Relaxed structures: amorphous SiO2/HfO2 with an oxide layer of 75% Sc and 25% Eu

Each slab has the added oxide between SiO2 below and HfO2 above. Learned potentials melted, quenched and relaxed it. DFT then relaxed only its middle, for up to 12 steps.

A slab (Eu2Hf24O108Sc6Si24), relaxed in r2SCAN:
164
Lattice="10.5 0 0 0 10.5 0 0 0 29" pbc="T T F"
O 8.34 2.939 5.23
O 9.342 5.638 5.47
O 2.795 9.296 5.66
O 4.373 0.968 5.818
O 0.444 3.66 5.828
O 0.24 7.899 5.794
Si 9.357 4.074 5.916
O 2.63 5.498 5.935
O 7.881 7.636 6.191
O 5.598 9.187 6.24
Si 9.432 7.019 6.337
O 2.979 3.093 6.435
O 5.832 3.13 6.359
Si 4.148 9.952 6.366
O 5.072 6.774 6.528
Si 1.552 8.604 6.533
Si 7.42 2.819 6.638
Si 1.805 4.212 6.56
Si 4.413 2.364 6.667
Si 6.339 7.835 6.805
Si 3.541 6.37 6.983
O 8.438 3.956 7.314
O 2.469 7.542 7.398
O 0.802 9.751 7.397
O 7.462 1.465 7.572
O 9.897 6.681 7.877
O 1.189 4.68 8.017
O 3.784 10.035 7.958
O 4.423 2.023 8.255
O 3.766 5.393 8.258
O 6.7 7.83 8.382
Si 0.62 0.262 8.636
O 9.77 1.144 8.623
O 1.883 1.278 8.636
Si 3.447 0.871 8.82
Si 0.252 5.694 8.878
Si 8.202 1.289 9.026
O 7.406 5.52 9.558
Si 6.658 6.943 9.724
O 8.068 2.739 9.806
O 9.865 4.698 9.782
O 0.714 6.929 9.844
O 7.827 10.382 9.773
Si 4.142 5.452 9.86
O 0.9 9.702 9.858
O 5.092 6.753 10.056
Si 8.355 4.315 10.181
O 5.003 4.17 10.332
O 3.628 0.378 10.364
Si 0.61 8.337 10.667
O 2.872 5.696 10.819
O 7.219 8.008 10.802
O 5.805 1.718 10.875
Si 8.141 9.321 11.056
Sc 5.455 10.397 11.184
O 9.622 8.725 11.26
Si 5.035 3.004 11.486
O 8.158 4.53 11.787
O 1.726 7.976 11.816
O 3.54 2.829 11.992
Si 2.149 6.383 12.106
O 0.691 1.177 12.195
O 7.342 10.147 12.187
Sc 2.624 1.143 12.274
O 0.908 5.554 12.635
O 5.984 5.888 12.656
O 6.033 3.345 12.779
Si 7.008 4.636 12.929
O 5.108 8.296 12.872
O 4.625 0.249 13.013
O 3.319 6.46 13.318
Si 4.933 6.779 13.459
Sc 7.404 0.843 13.968
Sc 0.083 1.109 13.985
O 9.331 7.461 14.039
Si 4.854 9.475 13.986
O 8.874 2.239 14.165
Sc 10.251 5.695 14.216
O 8.978 10.16 14.248
O 2.315 1.129 14.305
O 7.679 4.847 14.367
O 0.816 9.42 14.48
Si 9.819 8.85 14.68
O 3.559 9.047 14.889
O 6.148 9.67 14.928
O 5.082 6.822 15.086
O 1.339 6.207 15.378
O 6.705 1.802 15.573
Sc 8.09 3.339 15.668
Hf 2.923 7.164 15.736
O 9.869 4.514 15.838
Hf 2.145 10.366 15.758
Eu 7.127 8.034 16.222
O 0.609 1.062 16.325
O 9.442 8.626 16.26
O 1.781 8.482 16.822
O 3.469 0.153 17.347
Eu 5.469 1.356 17.284
O 6.673 3.756 17.448
O 3.631 6.375 17.491
O 9.089 3.017 17.677
Hf 10.261 4.873 17.701
O 9.023 6.596 17.665
O 4.112 3.241 17.769
O 6.928 9.606 17.774
O 6.358 6.706 17.911
Hf 10.467 8.215 17.961
Hf 0.033 1.608 18.104
Hf 5.202 4.996 18.125
O 1.139 3.502 18.282
O 9.818 10.192 18.259
O 0.941 6.352 18.471
O 6.781 1.428 19.079
Hf 2.83 2.971 19.241
Hf 7.71 3.177 19.219
Hf 2.689 6.914 19.245
Hf 2.899 10.147 19.241
Hf 8.063 10.274 19.217
O 1.596 1.227 19.256
Hf 7.815 6.473 19.275
O 1.466 8.671 19.356
O 9.121 4.865 19.604
O 6.488 4.856 19.7
O 3.694 4.972 19.695
O 8.877 8.292 19.663
O 3.991 8.435 19.72
O 4.027 1.357 19.773
O 9.179 1.568 19.773
O 2.719 3.169 21.371
O 7.97 3.169 21.362
O 2.72 6.668 21.373
O 7.971 6.668 21.361
O 2.719 10.17 21.372
O 7.969 10.17 21.362
O 5.244 3.164 21.567
O 10.497 3.166 21.562
O 5.245 6.663 21.565
O 10.498 6.666 21.56
O 5.244 10.164 21.567
O 10.496 10.164 21.563
Hf 9.384 1.415 21.847
Hf 9.383 4.915 21.846
Hf 9.384 8.414 21.846
Hf 4.131 1.415 21.859
Hf 4.131 4.914 21.858
Hf 4.133 8.414 21.857
Hf 6.721 3.163 22.949
Hf 6.72 6.663 22.948
Hf 6.721 10.163 22.949
Hf 1.466 3.164 22.954
Hf 1.466 6.664 22.954
Hf 1.467 10.163 22.955
O 2.761 1.418 23.331
O 8.014 1.417 23.319
O 2.761 4.915 23.33
O 8.013 4.916 23.317
O 2.761 8.417 23.328
O 8.013 8.416 23.316
O 0.32 1.414 23.375
O 5.574 1.413 23.38
O 0.319 4.916 23.376
O 5.573 4.914 23.38
O 0.319 8.413 23.377
O 5.573 8.413 23.38

A slab (Eu2Hf24O108Sc6Si24), relaxed in r2SCAN:
164
Lattice="10.5 0 0 0 10.5 0 0 0 29" pbc="T T F"
O 6.88 1.986 5.382
O 9.453 3.037 5.372
O 0.9 5.006 5.475
O 8.8 5.603 5.596
O 7.811 8.13 5.617
O 8.746 0.333 5.755
O 3.539 5.602 5.773
O 6.226 5.941 5.875
O 4.389 0.881 6.034
Si 8.409 1.913 5.958
Si 9.922 4.499 5.992
O 1.839 7.519 5.986
O 4.967 3.49 6.081
Si 2.026 5.938 6.239
Si 7.684 6.596 6.218
Si 5.539 1.998 6.305
O 10.185 8.838 6.304
O 2.057 10.131 6.286
Si 4.941 5.082 6.391
Si 8.664 9.329 6.365
Si 1.22 8.806 6.729
Si 3.386 0.126 7.076
O 8.416 2.32 7.529
O 10.035 4.465 7.621
O 1.813 5.718 7.84
O 7.998 6.759 7.833
O 3.985 9.291 7.762
O 5.978 1.661 7.851
O 8.048 9.364 7.885
O 4.933 5.23 7.995
O 3.024 1.074 8.319
O 1.68 3.224 8.418
O 1.264 8.725 8.35
Si 0.859 4.606 8.535
O 5.887 7.891 8.544
Si 7.259 2.281 8.644
Si 7.469 8.053 8.685
Si 4.512 8.521 9.063
Si 2.799 2.387 9.238
O 6.733 3.699 9.244
Si 5.261 4.39 9.326
O 4.152 3.225 9.465
O 3.578 7.365 9.735
O 10.056 10.223 9.714
O 7.904 1.396 9.832
Si 0.682 9.06 9.793
O 0.591 5.017 10.063
O 4.989 9.577 10.239
O 7.646 8.049 10.303
O 0.169 7.653 10.387
Si 9.231 0.843 10.585
O 5.172 5.437 10.554
O 1.93 9.634 10.68
O 2.312 2.07 10.761
O 8.779 5.869 10.922
Si 10.374 6.161 10.943
O 10.259 2.06 10.965
Si 4.025 6.48 11.064
Si 7.891 7.059 11.596
Si 5.059 9.22 11.805
Si 1.11 2.107 11.861
O 8.833 0.206 11.969
O 2.976 5.691 11.964
O 4.602 7.684 12.025
Si 2.288 9.972 12.201
O 0.298 6.071 12.505
O 3.899 10.244 12.457
O 6.792 6.494 12.624
O 8.861 7.925 12.597
O 1.392 0.707 12.751
O 6.304 9.414 12.803
O 1.1 3.253 12.995
O 2.011 8.648 13.063
Sc 1.863 5.109 13.463
Sc 8.336 9.858 13.53
Hf 9.863 7.061 14.133
Sc 6.061 7.237 14.328
Eu 5.297 0.421 14.429
O 7.359 0.852 14.449
O 4.327 2.355 14.474
Si 2.496 8.003 14.47
O 10.031 9.033 14.586
O 1.39 6.859 14.705
O 3.963 7.362 14.704
O 10.034 5.017 14.841
O 9.917 1.436 15.157
Sc 0.477 3.123 15.219
O 8.056 7.274 15.191
O 2.282 4.106 15.317
O 5.921 8.967 15.523
Sc 0.577 10.397 15.51
O 2.58 9.222 15.554
Hf 3.562 2.844 16.102
O 1.885 1.526 16.272
Eu 7.954 1.782 16.338
O 7.454 4.055 16.433
Sc 9.189 5.153 16.618
O 5.666 6.711 16.593
O 5.545 1.119 16.673
Hf 4.177 8.215 16.792
Hf 7.314 8.37 16.994
O 10.128 3.38 17.144
O 8.301 10.088 17.065
O 4.756 3.987 17.285
O 0.367 10.056 17.539
O 2.988 7.016 17.638
Hf 6.389 5.144 17.687
O 0.044 6.369 17.675
O 7.921 6.568 17.661
Hf 1.889 0.704 18.116
O 5.707 8.952 18.141
O 3.319 9.834 18.065
O 3.445 1.942 18.271
Hf 5.047 0.381 18.39
O 8.55 1.551 18.757
O 8.375 4.672 18.937
Hf 1.705 6.389 18.93
Hf 9.378 10.224 18.895
Hf 9.664 3.209 19.128
O 8.379 8.512 19.095
Hf 9.277 6.669 19.227
Hf 4.247 3.543 19.277
O 2.824 4.79 19.326
O 0.583 1.374 19.525
O 5.762 4.836 19.585
O 0.549 8.007 19.633
O 5.691 1.665 19.66
O 0.308 4.952 19.689
O 9.721 3.123 21.242
O 4.472 6.628 21.249
O 9.72 6.627 21.242
O 4.473 10.13 21.25
O 9.722 10.128 21.246
O 4.472 3.128 21.25
O 1.752 3.13 21.437
O 7.001 3.13 21.444
O 1.751 6.628 21.442
O 7.001 6.631 21.449
O 1.753 10.127 21.441
O 7.002 10.133 21.444
Hf 0.637 1.377 21.723
Hf 5.886 1.381 21.733
Hf 0.639 4.876 21.724
Hf 5.889 4.88 21.734
Hf 0.639 8.378 21.726
Hf 5.89 8.382 21.732
Hf 3.223 3.128 22.833
Hf 8.477 3.128 22.831
Hf 3.225 6.627 22.834
Hf 8.479 6.628 22.834
Hf 3.225 10.127 22.833
Hf 8.476 10.13 22.833
O 2.08 1.38 23.249
O 4.522 1.378 23.21
O 9.774 1.379 23.202
O 4.523 4.879 23.209
O 9.775 4.876 23.199
O 4.523 8.377 23.206
O 9.775 8.373 23.202
O 7.331 1.381 23.258
O 2.08 4.878 23.255
O 7.333 4.879 23.26
O 2.08 8.379 23.256
O 7.333 8.384 23.259

A slab (Eu2Hf24O108Sc6Si24), relaxed in r2SCAN:
164
Lattice="10.5 0 0 0 10.5 0 0 0 29" pbc="T T F"
O 8.882 0.385 5.053
O 0.942 1.291 5.146
O 3.593 0.827 5.28
O 0.524 9.231 5.275
O 6.196 0.616 5.365
O 0.556 6.672 5.507
Si 10.387 0.167 5.633
O 7.774 2.646 5.846
O 2.601 3.229 5.788
Si 7.65 1.052 5.898
Si 2.325 1.642 5.889
O 9.667 4.363 6.004
O 2.803 8.039 6.012
Si 1.197 8.036 6.128
O 5.389 7.23 6.195
Si 4.857 0.524 6.263
O 7.023 5.058 6.269
Si 8.195 3.984 6.625
O 4.294 5.002 6.6
Si 0.125 5.529 6.574
Si 5.708 5.776 6.856
Si 4.173 8.086 6.872
Si 2.924 4.26 7.003
O 4.696 9.592 6.965
O 10.269 0.291 7.243
O 1.544 5.079 7.233
O 7.701 0.554 7.45
O 2.305 1.253 7.492
O 4.858 1.587 7.521
O 9.619 6.216 7.667
O 0.794 8.129 7.725
O 8.791 8.791 8.147
O 8.339 3.732 8.222
Si 8.999 10.402 8.153
Si 3.509 1.893 8.399
O 3.242 3.494 8.408
O 5.988 5.991 8.444
O 3.883 7.493 8.366
Si 9.894 7.629 8.404
O 9.09 1.025 9.362
Si 9.153 2.726 9.367
O 0.234 3.07 9.405
Si 4.945 6.821 9.413
O 3.304 1.32 9.849
O 10.036 7.429 9.987
O 5.732 7.994 10.24
O 4.129 5.927 10.5
Sc 1.512 2.684 10.837
O 8.567 3.059 10.873
O 3.397 8.497 11.188
Si 4.044 1.156 11.303
O 5.078 10.434 11.331
O 4.935 2.504 11.437
Si 4.998 8.81 11.442
O 2.33 4.303 11.593
Si 9.923 7.525 11.599
Si 3.427 5.419 11.875
O 2.665 1.209 12.117
O 0.127 1.815 12.068
O 0.806 8.318 12.067
O 10.001 5.998 12.193
O 8.61 8.238 12.15
Si 9.104 2.433 12.29
Si 2.38 8.229 12.423
O 4.665 4.818 12.795
Si 5.11 3.215 12.873
O 2.773 6.642 12.858
O 5.553 8.401 12.905
O 8.22 1.288 12.95
O 9.373 3.668 13.395
Sc 1.251 0.635 13.466
O 6.581 3.285 13.486
Si 9.441 5.291 13.537
O 2.72 9.383 13.496
Sc 7.532 7.983 13.796
O 4.23 2.443 13.966
O 7.973 5.858 13.988
Sc 7.214 1.535 14.627
O 1.384 2.144 14.661
O 0.065 5.562 14.754
O 9.207 7.982 14.941
Eu 4.594 9.073 14.949
Eu 6.019 4.967 15.014
O 7.198 9.901 14.964
O 0.6 10.016 15.161
Sc 2.108 5.977 15.316
O 3.466 4.597 15.412
O 5.939 7.229 15.418
O 8.96 1.325 15.627
Hf 3.065 2.598 15.618
O 2.528 8.003 15.655
O 4.067 0.619 15.835
Hf 9.072 9.764 15.939
O 6.424 3.005 16.122
Sc 10.055 2.947 16.184
Si 1.462 9.102 16.236
Hf 9.732 6.611 16.462
O 8.921 4.792 16.821
O 1.378 2.994 17.021
O 0.174 8.435 16.986
O 1.202 6.063 17.082
O 8.034 7.883 17.152
O 5.729 5.303 17.36
O 5.003 8.952 17.368
O 2.178 10.044 17.368
O 3.866 2.584 17.541
Hf 6.129 7.288 17.493
Hf 4.317 0.323 17.779
Hf 5.662 3.334 17.886
O 9.084 10.213 17.901
O 9.255 2.624 18.047
O 6.125 1.222 18.12
O 9.699 6.455 18.664
Hf 8.056 1.181 18.837
Hf 8.966 4.488 18.921
Hf 1.745 2.864 18.983
Hf 1.373 6.357 19.137
Hf 8.72 8.338 19.107
O 3.064 1.031 19.245
O 2.797 4.805 19.196
O 7.175 3.266 19.304
O 7.022 6.875 19.299
O 2.631 8.056 19.26
Hf 1.366 9.986 19.3
O 0.559 1.269 19.44
O 0.349 4.337 19.459
O 7.306 9.841 19.508
O 0.088 8.559 19.741
O 4.781 2.995 20.364
O 4.729 9.967 20.462
O 4.685 6.478 20.559
O 8.109 1.346 20.908
O 8.224 4.813 20.923
Hf 3.714 8.201 21.047
O 2.361 2.934 21.099
Hf 3.716 4.75 21.065
O 2.195 6.407 21.113
O 8.163 8.158 21.064
O 2.291 9.989 21.134
Hf 3.805 1.235 21.154
Hf 6.644 2.99 21.363
Hf 6.643 6.494 21.362
Hf 6.644 9.991 21.366
O 5.754 1.241 21.988
O 10.229 2.981 22.019
O 5.755 4.741 21.98
O 10.228 6.487 22.021
O 5.753 8.241 21.989
O 10.228 9.985 22.03
Hf 9.166 1.239 22.735
Hf 9.167 4.739 22.722
Hf 9.166 8.239 22.731
O 2.806 1.237 22.908
O 2.808 4.741 22.907
O 2.81 8.239 22.919
Hf 1.48 2.986 22.955
Hf 1.481 6.488 22.957
Hf 1.481 9.985 22.961
O 7.952 2.989 23.082
O 7.95 6.483 23.078
O 7.949 9.985 23.088
O 0.44 1.239 23.804
O 0.441 4.734 23.795
O 0.439 8.233 23.802

A slab (Eu2Hf24O108Sc6Si24), relaxed in r2SCAN:
164
Lattice="10.5 0 0 0 10.5 0 0 0 29" pbc="T T F"
O 8.595 2.858 5.458
O 0.786 3.398 5.634
O 10.207 0.818 5.722
O 5.875 2.416 5.779
O 2.65 5.409 5.796
O 3.262 2.797 5.932
O 3.583 8.041 6.006
O 1.741 9.798 5.998
Si 10.053 2.413 6.06
O 4.184 0.282 6.218
Si 2.167 3.931 6.337
Si 7.246 3.088 6.359
O 9.866 8.601 6.416
Si 4.482 1.883 6.463
Si 0.245 10.005 6.532
O 7.181 4.684 6.641
O 5.073 6.066 6.57
Si 3.532 6.531 6.61
O 7.477 7.368 6.607
Si 3.209 9.513 6.593
Si 6.567 6.095 7.144
Si 8.673 8.107 7.44
O 10.048 2.59 7.67
O 7.49 2.323 7.768
O 2.063 4.099 7.972
O 4.572 2.184 8.052
O 2.935 6.519 8.13
O 0.291 10.341 8.122
O 3.147 9.309 8.196
O 8.343 9.506 8.235
Si 8.811 2.454 8.69
O 8.938 7.068 8.709
O 6.499 6.269 8.765
Si 2.335 5.307 9.042
Si 9.527 10.202 9.132
O 9.009 1.151 9.636
Si 4.913 1.823 9.555
O 8.849 3.72 9.618
O 4.905 0.216 9.73
Si 3.828 9.454 9.7
O 1.146 5.98 9.933
Si 7.796 6.346 9.868
O 3.305 4.631 10.132
O 4.76 8.244 10.206
O 6.27 2.39 10.264
O 9.921 9.409 10.445
O 3.779 2.218 10.69
O 6.952 5.072 10.698
O 7.308 7.629 10.79
O 1.217 2.961 10.902
O 9.205 5.83 10.856
O 2.765 9.739 10.909
Si 2.731 3.415 11.057
Si 0.199 6.261 11.211
Si 6.803 3.632 11.283
Sc 9.815 3.605 11.276
Si 5.838 7.899 11.395
O 0.353 7.634 11.992
Si 10.18 9.112 11.99
O 8.089 3.098 12.184
O 0.484 5.047 12.347
O 5.247 6.742 12.314
O 6.133 9.298 12.323
O 5.658 3.533 12.446
Eu 5.208 1.158 12.462
Si 2.418 9.918 12.523
O 2.951 4.072 12.588
O 0.799 10.089 12.621
O 8.833 9.233 12.849
O 3.134 0.748 13.097
O 2.909 8.582 13.336
Sc 4.7 5.275 13.441
Si 7.373 9.609 13.432
Si 1.587 4.528 13.481
O 7.14 0.708 13.657
O 1.252 3.139 14.222
Sc 7.155 3.185 14.259
O 1.931 5.797 14.343
O 5.027 1.991 14.482
O 6.051 4.732 14.741
O 7.128 8.89 14.836
O 9.128 3.866 14.871
Si 3.427 8.203 14.857
O 4.263 6.779 14.969
Hf 3.173 2.154 15.208
O 4.101 9.549 15.437
O 1.563 0.893 15.501
Sc 10.405 2.185 15.466
O 3.401 4.074 15.715
O 7.577 6.359 15.93
Eu 5.95 0.403 15.95
O 2.234 7.964 15.981
O 7.392 2.339 16.079
Hf 9.231 5.35 16.239
Hf 2.515 5.747 16.366
Sc 5.681 5.912 16.413
Hf 7.88 8.25 16.732
O 3.853 1.215 16.834
O 0.665 5.194 16.768
Hf 2.292 10.015 16.877
O 9.67 7.321 17.01
O 7.801 10.203 16.998
O 0.23 2.512 17.277
O 6.026 7.865 17.411
O 0.44 9.715 17.485
O 3.954 6.34 17.698
O 5.855 4.338 17.777
Hf 7.309 2.88 17.919
O 8.831 4.374 17.883
O 6.066 1.197 18.143
O 3.483 9.273 18.35
O 2.439 4.462 18.457
O 2.225 0.923 18.654
Hf 0.454 4.394 18.714
Hf 0.222 1.045 18.832
O 8.624 1.588 18.78
O 8.233 8.495 18.814
Hf 10.129 8.085 18.898
Hf 4.802 7.943 18.968
Sc 7.518 10.439 19.003
Hf 4.206 0.866 19.1
Hf 4.313 4.578 19.155
O 0.279 6.251 19.537
O 4.874 2.718 19.681
O 5.569 9.749 19.697
O 0.435 2.767 19.793
O 5.338 6.182 19.783
O 0.084 9.78 19.819
O 9.385 0.967 21.344
O 4.131 4.465 21.348
O 9.379 4.467 21.346
O 9.382 7.958 21.348
O 4.134 0.961 21.35
O 4.133 7.965 21.351
O 1.41 0.96 21.546
O 6.662 0.961 21.537
O 6.658 4.461 21.538
O 1.41 7.955 21.549
O 6.66 7.962 21.539
O 1.408 4.461 21.551
Hf 0.295 2.71 21.832
Hf 5.544 2.71 21.829
Hf 0.294 6.208 21.838
Hf 5.544 6.211 21.828
Hf 0.297 9.708 21.831
Hf 5.543 9.712 21.832
Hf 2.881 0.958 22.936
Hf 8.131 0.961 22.928
Hf 2.882 4.459 22.937
Hf 8.128 4.46 22.929
Hf 2.881 7.957 22.938
Hf 8.129 7.96 22.93
O 4.174 2.71 23.302
O 9.422 2.713 23.301
O 4.177 6.211 23.305
O 9.423 6.21 23.309
O 4.175 9.713 23.308
O 9.423 9.714 23.298
O 1.733 2.709 23.362
O 6.981 2.711 23.355
O 1.735 6.208 23.369
O 6.982 6.211 23.354
O 1.733 9.707 23.361
O 6.982 9.711 23.356

A slab (Eu2Hf24O108Sc6Si24), relaxed in r2SCAN:
164
Lattice="10.5 0 0 0 10.5 0 0 0 29" pbc="T T F"
O 2.804 2.815 5.472
O 8.186 3.61 5.453
O 5.684 2.677 5.619
O 4.209 0.537 5.683
O 9.304 6.249 5.71
O 7.726 0.898 5.837
O 0.268 4.088 5.793
O 0.856 7.983 5.895
Si 4.201 2.12 6.045
Si 7.235 2.443 6.128
Si 9.264 4.665 6.127
O 8.827 8.846 6.136
O 6.186 9.282 6.116
O 3.549 8.567 6.203
Si 1.425 3.113 6.364
Si 9.853 7.605 6.446
Si 4.667 9.713 6.504
Si 7.643 9.903 6.529
O 0.707 1.694 6.758
Si 2.077 8.446 6.878
O 1.689 9.894 7.483
O 4.124 2.274 7.651
O 1.978 3.761 7.749
O 8.797 4.752 7.681
O 7.365 2.613 7.75
Si 0.971 0.713 8.04
O 2.145 7.383 8.111
O 10.065 7.369 8.072
O 4.688 10.034 8.092
O 7.71 10.076 8.139
Si 2.926 2.761 8.618
Si 7.881 3.848 8.668
O 10.11 0.345 8.803
O 1.993 1.491 9.048
Si 0.854 7.152 9.075
O 6.448 4.432 9.248
Si 8.658 10.407 9.431
O 3.744 3.69 9.682
Si 4.512 9.603 9.665
O 8.919 3.721 9.881
O 1.19 5.787 9.883
O 5.415 8.247 9.957
O 0.737 8.37 10.118
Si 5.198 4.161 10.23
O 8.747 8.954 10.198
O 4.985 0.499 10.352
O 3.119 9.215 10.421
O 8.124 0.976 10.5
O 5.027 5.633 11.034
O 7.307 6.942 11.234
Si 5.684 7.192 11.169
O 0.381 2.583 11.276
O 5.524 2.995 11.34
Si 9.732 3.659 11.275
Si 1.824 8.67 11.281
Si 1.438 5.686 11.512
Si 8.29 8.236 11.542
Si 4.851 1.476 11.621
O 10.391 5.115 11.869
O 1.96 7.179 11.98
O 2.539 4.753 12.209
O 3.443 1.621 12.32
O 8.565 3.47 12.401
O 1.322 9.706 12.378
Sc 7.967 1.459 12.451
O 7.538 9.318 12.501
O 9.37 7.651 12.624
O 5.145 7.755 12.578
O 5.883 0.878 12.76
Eu 1.278 1.333 12.782
Sc 4.264 5.177 13.141
O 9.585 0.713 13.306
Eu 8.594 5.542 13.467
O 6.301 5.431 13.84
Sc 5.85 9.297 13.764
Sc 9.325 9.366 13.9
O 4.08 3.511 14.377
Sc 5.153 1.766 14.548
O 7.3 2.107 14.499
O 4.238 10.343 14.486
O 4.018 6.44 14.767
O 7.509 10.022 14.873
O 9.854 4.864 15.102
O 1.228 0.774 15.188
O 7.918 6.903 15.439
Si 7.604 0.964 15.619
Hf 5.97 6.319 15.568
O 2.28 8.318 15.639
O 9.822 8.707 15.728
O 5.57 8.316 15.824
Hf 2.819 10.226 15.815
Si 2.96 6.909 15.918
O 2.104 5.52 16.051
O 3.721 1.648 16.248
Hf 3.367 3.659 16.23
O 6.198 1.164 16.438
O 1.427 3.159 16.43
O 5.225 4.672 16.446
Si 8.773 7.806 16.52
O 8.905 0.992 16.578
Hf 0.252 4.857 16.736
Hf 0.312 1.516 16.814
O 9.638 6.664 17.416
O 3.704 7.023 17.399
O 7.793 8.649 17.548
O 3.932 9.932 17.577
O 9.82 3.275 17.684
Hf 5.644 8.515 17.797
O 1.445 0.335 17.907
O 6.23 6.538 17.88
Hf 4.92 1.311 18.016
O 4.158 3.23 18.077
Hf 5.549 4.691 18.413
O 1.31 5.649 18.634
O 6.813 3.186 18.668
O 6.246 10.284 18.747
Sc 8.177 10.045 19.246
Hf 8.655 3.17 19.294
Hf 2.901 6.69 19.267
Hf 10.278 6.807 19.329
Hf 2.651 9.939 19.31
O 1.458 8.171 19.376
O 3.867 1.03 19.703
O 9.168 1.303 19.695
O 4.089 8.402 19.667
O 9.344 5.002 19.789
O 4.213 5.236 19.759
O 9.295 8.454 19.799
O 2.725 3.138 21.406
O 7.976 3.146 21.409
O 2.73 6.644 21.405
O 7.978 6.642 21.41
O 2.728 10.149 21.409
O 7.98 10.143 21.41
O 0.004 3.143 21.605
O 5.254 3.141 21.603
O 0.006 6.642 21.599
O 5.256 6.644 21.606
O 0.006 10.142 21.607
O 5.258 10.143 21.6
Hf 4.139 1.391 21.893
Hf 9.392 1.392 21.893
Hf 4.143 4.892 21.889
Hf 9.39 4.893 21.894
Hf 4.144 8.394 21.891
Hf 9.392 8.392 21.894
Hf 1.477 3.141 22.992
Hf 6.725 3.141 22.993
Hf 1.478 6.641 22.988
Hf 6.729 6.642 22.996
Hf 1.478 10.142 22.995
Hf 6.727 10.142 22.993
O 0.329 1.393 23.421
O 2.771 1.394 23.369
O 5.578 1.392 23.419
O 8.019 1.395 23.364
O 0.331 4.895 23.419
O 2.772 4.891 23.359
O 5.58 4.892 23.418
O 8.021 4.894 23.368
O 0.331 8.389 23.419
O 2.772 8.394 23.361
O 5.581 8.396 23.421
O 8.022 8.392 23.366

A slab (Eu2Hf24O108Sc6Si24), relaxed in r2SCAN:
164
Lattice="10.5 0 0 0 10.5 0 0 0 29" pbc="T T F"
O 7.322 1.73 5.464
O 6.641 9.567 5.544
O 9.236 10.458 5.573
O 7.495 7.1 5.73
O 0.609 8.67 5.689
O 7.77 4.581 5.782
O 1.306 0.767 5.933
Si 7.697 0.242 6.016
O 10.034 6.24 5.995
O 4.83 7.526 6.132
O 2.22 6.694 6.189
Si 0.179 10.134 6.227
Si 6.352 8.117 6.276
O 3.028 2.708 6.403
Si 7.357 3.101 6.37
Si 8.454 5.959 6.372
O 4.219 4.967 6.492
Si 0.727 7.261 6.49
Si 3.73 6.478 6.756
O 5.844 3.1 6.988
Si 1.938 1.7 7.105
Si 4.263 3.494 7.159
O 8.655 2.882 7.299
O 7.672 0.173 7.65
O 0.671 2.4 7.905
O 6.643 8.289 7.859
O 0.143 10.117 7.857
O 8.443 6.073 8.005
O 0.541 7.594 8.09
O 2.887 0.908 8.191
O 3.634 6.554 8.354
Si 9.725 2.888 8.487
Si 7.491 9.409 8.659
O 3.903 3.24 8.751
Si 0.024 8.908 8.938
O 10.012 4.357 9.121
O 8.917 8.786 9.1
Si 3.771 1.704 9.269
O 5.132 0.897 9.371
Si 8.78 5.389 9.448
O 9.323 2.049 9.856
O 7.557 4.431 9.869
Si 3.689 6.112 9.937
O 6.837 9.765 10.108
O 0.767 9.256 10.279
O 5.259 6.017 10.363
O 2.952 4.712 10.476
O 9.214 6.366 10.689
Si 5.708 0.221 10.756
O 3.169 1.975 10.757
O 3.044 7.232 10.946
Si 10.11 2.189 11.292
O 0.919 3.116 11.264
Sc 7.207 3.203 11.322
Si 2.527 3.406 11.342
O 6.182 1.521 11.644
Si 0.067 9.615 11.694
O 4.574 10.156 11.74
O 10.245 0.695 11.823
Si 5.901 5.955 11.868
O 9.248 8.731 11.905
O 7.119 7.004 12.078
Si 8.766 7.155 12.088
O 9.052 2.941 12.331
O 6.205 4.453 12.345
Si 3.105 6.851 12.539
O 1.293 9.447 12.678
Sc 4.194 1.271 12.902
O 3.024 3.158 12.873
O 2.029 5.735 12.863
O 4.685 6.439 12.873
O 9.361 6.726 13.5
O 3.125 8.05 13.662
Si 9.131 2.768 14.048
Si 2.112 9.262 14.041
Sc 1.638 4.315 14.184
O 8.449 1.307 14.295
O 2.926 0.15 14.368
O 0.223 2.615 14.393
O 5.186 1.932 14.554
O 8.361 3.944 14.743
O 5.625 9.581 14.971
Eu 5.186 7.38 15.126
O 0.98 8.954 15.136
O 0.675 5.617 15.313
O 8.748 9.234 15.253
O 3.272 4.742 15.433
O 6.087 5.364 15.437
Sc 9.863 7.426 15.371
Hf 7.309 0.064 15.464
Eu 10.404 0.425 15.556
Hf 5.06 3.684 15.583
Sc 4.25 0.542 16.072
O 3.319 7.558 16.305
Sc 7.956 4.758 16.52
Hf 2.074 5.998 16.682
O 8.287 6.851 16.731
O 3.904 2.487 16.836
O 8.612 0.743 16.879
O 5.998 0.431 17.073
O 6.389 3.444 17.133
O 0.493 7.254 17.232
O 5.619 7.583 17.48
O 0.465 0.285 17.678
O 9.338 3.742 17.684
O 3.314 10.243 17.71
O 1.863 4.246 17.844
Hf 3.75 8.268 18.213
Hf 7.303 7.342 18.362
Hf 3.537 3.263 18.613
O 2.635 6.591 18.605
Hf 9.077 0.329 18.737
O 7.611 9.36 18.821
Hf 0.275 3.668 18.94
O 7.419 5.414 18.852
Hf 6.002 0.235 19.052
Hf 6.652 3.601 19.127
Hf 1.684 0.198 19.191
O 7.517 1.621 19.246
O 4.844 4.629 19.241
Hf 0.823 7.37 19.173
O 2.172 2.112 19.371
O 4.956 1.974 19.522
O 2.264 8.827 19.523
O 10.397 5.534 19.616
O 4.995 9.054 19.611
O 10.185 9.092 19.566
O 10.161 1.808 19.651
O 0.955 0.181 21.231
O 6.204 0.181 21.221
O 0.954 3.679 21.228
O 6.202 3.684 21.221
O 0.956 7.185 21.227
O 6.204 7.18 21.219
O 3.677 0.185 21.413
O 8.929 0.182 21.421
O 3.673 3.682 21.413
O 8.928 3.683 21.421
O 3.678 7.182 21.421
O 8.926 7.185 21.415
Hf 4.793 1.934 21.7
Hf 10.045 1.933 21.712
Hf 4.79 5.431 21.702
Hf 10.041 5.435 21.706
Hf 4.793 8.934 21.7
Hf 10.045 8.932 21.711
Hf 2.211 0.181 22.812
Hf 7.457 0.18 22.807
Hf 2.207 3.68 22.81
Hf 7.454 3.682 22.807
Hf 2.207 7.182 22.811
Hf 7.454 7.181 22.806
O 0.912 1.933 23.188
O 3.356 1.932 23.23
O 6.161 1.935 23.174
O 8.602 1.932 23.233
O 0.909 5.436 23.179
O 3.351 5.428 23.231
O 6.157 5.433 23.178
O 8.599 5.435 23.23
O 0.915 8.931 23.186
O 3.357 8.935 23.23
O 6.161 8.933 23.175
O 8.603 8.93 23.234
